Relaxed crystal structures

Ba2Ta3O9 (P-3m1), relaxed in r2SCAN:
{"group": "P-3m1", "cell": {"a": 5.686, "c": 6.991}, "sites": [["Ba", "2d", "1/3", "2/3", 0.6745], ["Ta", "1b", 0, 0, 0.5], ["Ta", "2d", "1/3", "2/3", 0.1603], ["O", "3e", 0.5, 0, 0], ["O", "6i", 0.1694, 0.8306, 0.3388]]}
